Computed properties of K2MgZnH6 (Fm-3m)

K2MgZnH6 was built from RbMgH3 (Pm-3m; itself a randomly generated crystal) by replacing 50% of the Mg by Zn in an ordered pattern, then replacing Rb by K.

Method
We optimised the atoms and lattice with plane-wave PBEsol in GPAW, keeping the symmetry. We then ran PBE (VASP) on the result. For comparison we relaxed it with the machine-learned potential PET-OMat-S.

Computing times, on virtual CPUs of a shared server
Method | k-points | One run
PBEsol (GPAW) | 7×7×7 | 2.1 min on 2 CPUs
PBE (VASP) | 7×7×7 | not given
PET-OMat-S | n/a | under 1 s on 1 CPU
One run is the wall time to compute the 10-atom cell from scratch, at fixed geometry with those k-points, plus any analysis of its bands, orbitals and charges, which differs between methods.

Structure
data_K2MgZnH6
_symmetry_space_group_name_H-M 'Fm-3m'
_symmetry_Int_Tables_number 225
_cell_length_a 7.754
_cell_length_b 7.754
_cell_length_c 7.754
_cell_angle_alpha 90
_cell_angle_beta 90
_cell_angle_gamma 90
loop_
_atom_site_label
_atom_site_fract_x
_atom_site_fract_y
_atom_site_fract_z
H1 0 0 0.2596
Zn1 0 0 0.5
Mg1 0 0 0
K1 0.25 0.25 0.25

Mg has 6 H at 2.01 Å; Zn has 6 H at 1.86 Å.

Properties
Property | PBEsol | PET-OMat-S | PBE
Band gap (eV) | 0.24 | n/a | 0.44
Formation energy (eV/atom) | −0.190 | −0.165 | n/a
Volume per atom (Å³) | 11.66 | 12.25 | n/a
Bulk modulus (GPa) | n/a | 39 | n/a

Stability
At 0 K, PET-OMat-S finds no imaginary vibration in a supercell of 80 atoms.